Relaxed structures: amorphous Zr73Y27 oxide

A learned potential made each cell by melting and quenching, and DFT then relaxed it at 0 K.

A cell of the glass, with its volume free (O67Y10Zr26), relaxed in r2SCAN+rVV10:
103
Lattice="10.9372 0 0 0 10.9372 0 0 0 10.9372" pbc="T T T"
O 3.347 7.725 0.089
O 4.731 10.005 0.139
O 8.442 2.35 0.201
O 10.114 0.104 0.437
O 10.419 4.003 0.383
O 0.26 8.526 0.502
O 2.184 4.698 0.711
Zr 6.871 9.529 0.686
O 6.246 4.18 0.762
Zr 6.543 1.832 0.946
O 2.299 10.541 0.93
Zr 8.441 4.341 1.046
O 7.667 6.281 1.056
Zr 5.606 6.142 1.18
O 0.952 2.176 1.389
Zr 9.604 7.391 1.425
Zr 3.66 9.06 1.645
Zr 2.918 1.427 1.92
O 0.914 6.478 1.972
Y 0.373 10.161 2.005
O 6.546 0.085 2.091
Zr 0.714 4.337 2.156
O 7.992 8.614 2.209
O 4.88 2.093 2.317
O 9.64 5.405 2.345
O 7.709 2.953 2.482
O 5.154 7.969 2.561
O 4.871 5.554 2.994
O 2.52 3.146 3.086
O 10.374 8.438 3.089
O 2.201 8.741 3.116
O 4.004 10.661 3.071
O 1.558 0.571 3.435
O 10.35 3.16 3.902
Y 4.548 3.647 3.903
Zr 0.986 7.208 3.946
Zr 5.86 0.393 4.016
O 0.947 5.105 4.144
O 8.065 0.481 4.214
Zr 8.414 2.483 4.306
Y 8.232 8.373 4.277
Zr 4.842 6.941 4.555
O 6.169 2.289 4.822
Y 1.336 2.392 4.796
Zr 2.601 10.302 4.758
O 9.974 6.818 4.953
O 8.278 4.324 5.241
O 2.953 6.506 5.173
O 6.794 7.009 5.25
O 6.535 9.811 5.33
Zr 10.289 4.841 5.441
O 4.299 0.487 5.492
O 1.211 8.74 5.497
O 5.212 5.09 5.631
O 3.198 3.314 5.754
O 3.955 8.818 5.765
O 9.398 9.248 5.876
O 9.441 1.67 6.042
O 1.597 0.602 6.06
Zr 8.361 10.897 6.279
Zr 7.016 5.326 6.527
O 0.947 6.268 6.64
O 0.613 3.654 6.678
Y 4.91 2.276 6.934
Zr 2.566 4.89 6.947
Zr 10.231 7.66 6.906
Zr 2.367 7.96 6.997
Zr 5.125 10.035 7.103
O 6.646 0.622 7.264
O 9.272 5.682 7.254
O 6.681 3.552 7.617
Y 0.231 1.361 7.671
O 3.607 6.53 7.771
O 9.347 0.031 8.138
O 4.153 0.627 8.225
O 3.917 3.802 8.339
O 8.905 8.119 8.298
O 0.722 8.273 8.272
O 6.017 8.758 8.276
O 6.401 6.177 8.375
O 3.423 9.087 8.462
O 9.7 2.545 8.895
Y 10.388 4.58 8.947
Y 7.777 1.57 8.962
O 1.649 5.196 9.004
Zr 4.695 7.551 9.24
O 1.17 0.038 9.278
O 1.116 2.678 9.416
Zr 6.005 4.298 9.493
Zr 8.015 6.958 9.642
Y 10.277 9.541 9.646
O 8.034 4.784 9.832
Zr 3.115 10.873 9.82
O 5.911 2.346 9.94
Zr 2.704 3.648 10.037
O 4.61 5.571 10.344
O 10.003 6.439 10.337
O 7.229 0.185 10.565
Y 1.422 6.723 10.741
O 6.147 7.68 10.721
O 3.33 1.802 10.839
Zr 10.551 1.961 10.834
O 8.564 8.591 10.781

A cell of the glass, with its volume free (O67Y10Zr26), relaxed in r2SCAN+rVV10:
103
Lattice="10.9272 0 0 0 10.9272 0 0 0 10.9272" pbc="T T T"
Y 7.323 7.909 0.011
O 10.389 4.819 0.094
Zr 3.6 1.726 0.216
O 0.744 8.211 0.223
Zr 1.997 4.433 0.341
O 1.496 2.285 0.388
Zr 4.451 9.628 0.397
O 5.529 2.798 0.582
O 7.773 4.449 0.806
Zr 5.721 4.846 0.833
O 9.299 7.384 1.04
Zr 6.474 1.101 1.225
O 10.451 10.632 1.23
O 6.527 9.761 1.354
O 9.838 2.434 1.544
O 3.347 3.334 1.614
O 5.971 6.897 1.563
O 4.409 0.779 2.016
Zr 0.634 1.304 2.003
O 1.146 5.129 1.997
O 8.19 0.524 2.121
Y 9.486 5.471 2.165
O 1.723 10.484 2.164
Y 0.316 8.737 2.333
O 4.031 8.995 2.387
O 5.401 4.589 2.924
Zr 4.935 7.362 3.132
Zr 7.784 9.711 3.154
O 6.472 2.147 3.297
Zr 4.338 2.748 3.253
O 2.282 1.686 3.355
Zr 8.747 2.069 3.419
O 8.739 4.013 3.451
O 3.332 6.242 3.612
Zr 3.088 10.473 3.578
O 10.79 6.699 3.677
O 8.138 6.543 3.809
O 9.536 9.062 3.85
O 10.617 1.29 3.92
Zr 1.421 5.453 3.966
O 1.785 8.716 4.039
O 6.254 8.815 4.091
O 7.962 0.17 4.615
O 2.967 3.85 4.564
Y 7.052 4.704 4.569
O 4.434 0.955 4.768
O 0.412 3.893 4.844
O 5.537 6.543 4.99
Zr 1.538 2.213 5.21
Zr 9.38 7.144 5.22
O 1.986 10.898 5.372
O 8.266 2.641 5.52
Zr 3.996 5.376 5.534
Y 6.49 1.427 5.648
O 3.931 9.144 5.626
Y 9.92 10.9 5.689
O 5.286 3.718 5.796
O 2.12 6.472 5.776
Zr 1.928 8.698 6.029
Zr 6.07 8.349 6.131
O 8.097 5.482 6.35
O 10.761 8.961 6.36
O 10.581 6.028 6.505
O 8.124 8.276 6.496
O 0.069 1.692 6.614
Zr 3.839 0.153 6.656
Y 9.829 3.838 6.692
O 2.842 2.072 6.842
O 5.861 10.195 6.879
O 3.459 5.127 7.534
O 5.789 6.954 7.546
O 8.661 10.744 7.536
O 5.321 1.448 7.639
Zr 1.339 5.863 7.708
Zr 4.432 3.271 7.893
O 0.836 3.935 7.882
O 2.408 10.344 7.851
O 2.608 7.77 7.961
Zr 9.446 8.912 8.117
Zr 7.344 5.64 8.291
Y 1.216 1.716 8.541
O 6.016 4.138 8.561
O 0.209 7.701 8.626
O 8.78 4.207 8.72
Y 6.661 10.826 8.887
Y 4.293 6.774 9.243
O 8.7 7.119 9.173
O 0.007 10.28 9.161
O 3.196 2.795 9.461
Zr 1.793 9.064 9.485
O 10.275 1.951 9.656
O 1.506 5.817 9.804
O 5.663 8.923 9.775
O 8.386 9.624 9.861
O 6.322 6.14 10.099
Zr 10.533 6.779 10.354
Zr 9.6 0.222 10.476
O 5.256 0.497 10.505
O 7.818 1.411 10.485
Zr 9.033 3.35 10.54
O 2.798 10.765 10.544
O 3.296 8.187 10.574
O 3.874 5.26 10.894

A cell of the glass, with its volume free (O67Y10Zr26), relaxed in r2SCAN+rVV10:
103
Lattice="10.9915 0 0 0 10.9915 0 0 0 10.9915" pbc="T T T"
O 5.812 3.811 0.069
O 7.367 5.964 0.187
Y 2.086 0.708 0.388
Y 8.24 10.558 0.631
Zr 0.202 8.85 0.69
O 0.236 4.571 0.793
Zr 9.186 4.865 0.784
O 3.962 1.843 0.86
O 9.764 6.915 0.88
O 3.579 10.001 0.962
Zr 1.86 6.188 1.322
O 3.532 7.466 1.275
O 0.36 10.803 1.265
Zr 5.213 0.224 1.426
O 2.817 4.441 1.466
Y 5.817 7.269 1.746
O 6.473 9.637 1.653
O 8.937 1.052 2.074
O 9.533 9.396 2.131
Y 4.902 3.659 2.191
O 1.285 8.16 2.225
O 6.136 1.715 2.455
O 8.624 3.987 2.46
O 0.865 1.958 2.827
O 5.094 5.672 2.904
O 7.691 6.779 3.019
Zr 3.031 9.027 2.978
Zr 10.655 0.355 3.061
Zr 1.638 3.763 3.103
Zr 7.835 2.212 3.327
O 1.567 5.833 3.299
O 4.216 10.863 3.339
O 3.406 2.967 3.582
Zr 8.808 8.323 3.614
O 4.857 8.378 3.773
O 1.603 10.527 3.821
O 6.791 3.825 4.212
O 10.588 4.454 4.246
Zr 8.585 5.181 4.25
O 9.984 6.985 4.489
O 9.497 1.576 4.574
O 7.508 9.472 4.65
O 10.045 9.942 4.643
Zr 5.589 10.206 4.728
O 2.331 8.386 4.826
O 7.051 0.941 4.871
Y 2.765 1.396 4.879
Y 5.396 5.859 5.084
Zr 0.806 6.187 5.184
O 1.616 3.602 5.324
O 7.514 6.138 5.708
Zr 0.863 9.764 5.664
O 4.765 0.877 5.778
O 0.711 1.035 5.793
Zr 10.661 2.948 5.794
Zr 8.589 10.984 5.806
O 8.737 3.79 5.925
O 2.754 6.081 6.021
O 4.877 4.122 6.214
Y 6.463 2.712 6.333
O 4.941 9.442 6.507
O 0.825 7.864 6.638
Zr 3.222 7.993 6.708
O 10.859 5.461 6.858
O 2.413 10.194 6.99
O 4.994 7.005 7.116
O 2.869 1.889 7.164
Y 2.972 4.152 7.198
O 10.424 10.412 7.244
O 8.215 1.343 7.347
O 7.588 9.638 7.257
Y 8.643 5.381 7.47
Zr 4.196 0.246 7.671
O 10.833 2.807 7.836
Y 1.093 0.923 8.124
Zr 6.088 8.396 8.198
O 5.713 1.589 8.337
O 7.18 3.894 8.398
O 9.749 7.82 8.409
Zr 0.6 6.751 8.468
O 2.529 7.6 8.543
O 7.231 6.635 8.622
Zr 9.091 9.827 8.601
O 1.499 4.93 8.898
O 4.28 4.113 9.043
O 4.523 9.499 9.001
Zr 7.773 2.023 9.285
O 3.31 0.911 9.445
O 9.856 5.576 9.518
Zr 5.887 5.308 9.633
Zr 0.126 3.716 9.731
O 9.033 0.525 9.752
O 7.351 8.947 9.798
Zr 4.7 2.377 9.998
O 0.952 1.988 10.092
O 4.987 7.085 10.104
Zr 8.65 7.302 10.163
O 1.572 9.762 10.244
Zr 3.244 8.463 10.32
O 9.063 3.273 10.423
O 9.614 9.164 10.5
O 1.253 7.245 10.638
O 6.457 1.032 10.768

A cell of the glass, with its volume free (O65Y10Zr25), relaxed in r2SCAN+rVV10:
100
Lattice="11.0473 0 0 0 11.0473 0 0 0 11.0473" pbc="T T T"
Y 1.252 9.973 0.048
O 3.405 9.958 0.417
Zr 7.365 10.414 0.362
O 2.687 4.441 0.548
O 8.175 8.546 0.844
Zr 7.296 3.302 0.951
Y 1.283 6.127 1.16
O 5.062 7.852 1.18
O 10.876 2.429 1.41
Y 4.816 5.697 1.443
O 1.734 0.678 1.514
O 10.278 6.894 1.679
O 4.264 1.91 1.806
O 5.944 10.419 1.827
Y 2.178 2.866 1.947
O 0.238 9.626 1.916
O 8.917 10.886 2.049
Zr 3.788 11.026 2.087
O 8.56 4.323 2.341
O 5.995 4.214 2.495
O 3.056 6.341 2.515
Zr 10.939 0.489 2.595
O 7.027 2.029 2.557
Y 9.602 8.66 2.802
O 0.869 4.676 2.854
Zr 5.716 8.579 2.887
O 6.299 6.655 3.209
Zr 10.216 3.647 3.268
Zr 7.691 0.411 3.616
Zr 5.238 2.553 3.586
O 7.544 9.224 3.645
O 4.085 9.486 3.574
O 3.382 3.655 3.713
O 0.762 2.15 3.821
O 2.997 0.742 3.895
O 9.372 1.784 3.896
Zr 7.346 5.131 4.024
O 5.727 0.603 4.187
Zr 2.375 5.794 4.298
O 10.855 10.463 4.333
O 1.115 7.325 4.378
O 9.401 4.848 4.741
Zr 2.356 2.361 5.061
O 6.352 3.704 5.057
O 9.664 8.091 5.067
Zr 4.211 10.7 5.395
Zr 0.602 8.899 5.526
O 8.271 10.926 5.515
O 3.73 6.557 5.554
O 7.646 6.596 5.633
O 4.253 1.899 5.673
O 1.755 4.277 5.681
Zr 7.735 8.77 5.699
Y 10.118 1.012 5.922
O 5.774 9.414 5.902
O 2.29 9.964 5.919
Zr 9.619 6.25 6.352
O 1.239 1.744 6.726
Y 5.519 3.011 7.037
O 10.919 10.348 6.972
O 0.233 7.449 7.082
O 10.521 4.592 7.268
Zr 4.087 6.72 7.475
O 8.346 9.089 7.544
O 3.993 10.862 7.561
Zr 1.471 3.843 7.663
Zr 2.011 0.035 7.857
O 6.395 1.239 7.886
O 5.068 4.973 7.901
O 3.275 3.013 8.086
Y 6.137 10.024 8.141
O 8.779 6.247 8.217
O 5.737 7.658 8.175
O 9.682 1.264 8.271
O 7.662 3.713 8.36
O 2.308 5.619 8.389
O 3.093 8.111 8.552
Zr 9.83 10.044 8.695
O 1.107 9.561 8.893
Zr 1.106 7.42 8.982
Zr 7.876 1.755 9.109
Y 6.704 5.804 9.061
Zr 9.623 4.546 9.151
O 0.408 3.461 9.362
O 7.948 10.659 9.432
O 1.577 0.953 9.649
Y 3.837 4.241 9.792
O 10.266 8.367 9.785
O 10.962 5.942 10.164
O 4.59 6.304 10.247
O 5.778 9.592 10.242
Zr 4.191 8.334 10.422
Zr 10.931 1.834 10.463
O 9.089 2.964 10.476
O 10.262 11.021 10.614
O 8.204 5.464 10.693
O 5.818 4.072 10.838
O 1.99 7.758 10.886
O 7.111 1.445 11.027
Zr 9.317 7.093 11.034

A cell of the glass, with its volume free (O67Y10Zr26), relaxed in r2SCAN+rVV10:
103
Lattice="11.0554 0 0 0 11.0554 0 0 0 11.0554" pbc="T T T"
O 5.033 1.768 0.139
O 5.418 4.481 0.136
O 7.647 0.978 0.337
O 9.036 3.911 0.315
O 2.305 6.479 0.385
Zr 4.431 6.299 0.537
Zr 0.848 7.878 0.901
O 10.651 9.63 0.895
Zr 3.587 3.035 0.951
Zr 7.321 4.774 1.011
O 10.342 6.435 0.991
Y 1.21 0.156 1.095
O 2.32 9.282 1.055
O 8.035 9.283 1.304
O 1.754 2.305 1.374
O 6.4 6.699 1.396
Zr 9.068 2.157 1.466
O 5.171 10.387 1.476
Zr 6.065 1.015 1.957
O 3.716 4.756 1.973
O 7.149 3.014 2.116
O 3.858 7.32 2.238
O 10.49 0.823 2.515
Zr 3.863 9.324 2.476
O 4.378 2.057 2.658
O 8.303 5.444 2.73
O 1.019 7.224 2.83
Zr 9.334 10.028 2.82
Zr 10.375 5.784 2.95
O 7.937 0.687 2.961
O 9.779 3.434 2.999
O 1.089 4.668 3.055
Zr 2.637 5.956 3.16
O 9.398 7.732 3.201
O 2.577 10.853 3.207
Y 0.625 2.587 3.51
Y 7.139 7.261 3.475
O 5.486 8.634 3.778
O 10.926 9.665 4.145
O 5.369 0.167 4.192
O 6.212 5.153 4.23
Y 7.998 3.835 4.303
Zr 3.638 1.205 4.424
O 8.37 9.572 4.486
O 2.976 8.646 4.631
O 1.375 1.077 5.004
O 3.464 5.655 4.957
O 10.387 6.05 5.037
Zr 1.536 10.034 5.144
Y 7.367 0.384 5.172
Zr 9.86 8.073 5.208
O 3.57 2.932 5.297
Zr 5.017 4.287 5.491
Zr 4.884 9.363 5.505
O 6.589 2.631 5.59
O 0.039 3.228 5.558
O 7.854 7.067 5.606
O 9.127 1.332 6.067
O 3.502 10.875 6.088
O 0.715 8.287 6.196
Y 2.566 7.098 6.362
O 6.591 9.758 6.414
O 8.358 4.372 6.548
Zr 0.056 1.563 6.653
O 4.573 7.86 6.814
Y 10.686 4.79 6.99
O 9.346 8.8 7.045
O 1.054 10.716 7.175
O 5.684 5.009 7.272
Zr 7.466 6.218 7.282
Zr 8.054 2.541 7.503
O 1.674 5.507 7.483
O 7.222 0.625 7.868
O 1.562 2.181 7.922
Zr 7.814 9.613 8.036
O 10.009 2.737 8.133
O 9.329 6.222 8.097
Zr 2.839 0.565 8.253
Y 0.084 8.99 8.289
O 4.391 1.848 8.497
O 6.684 7.829 8.504
O 2.464 8.019 8.505
Zr 4.463 8.28 8.833
O 9.632 10.629 8.847
O 4.48 10.327 8.877
O 6.811 2.834 9.085
Y 4.865 3.955 9.097
O 4.078 6.123 9.44
Zr 5.964 0.874 9.549
Zr 1.945 5.931 9.456
O 0.178 4.781 9.584
Y 0.662 2.618 9.885
O 0.4 7.392 9.884
O 7.061 10.07 9.938
O 1.889 0.544 10.011
O 9 8.366 9.964
Zr 9.739 6.101 10.131
O 2.771 3.847 10.202
O 7.712 6.064 10.397
Zr 9.082 10.533 10.737
O 5.088 8.114 10.771
Zr 7.165 8.073 10.916
O 10.3 1.236 11.039
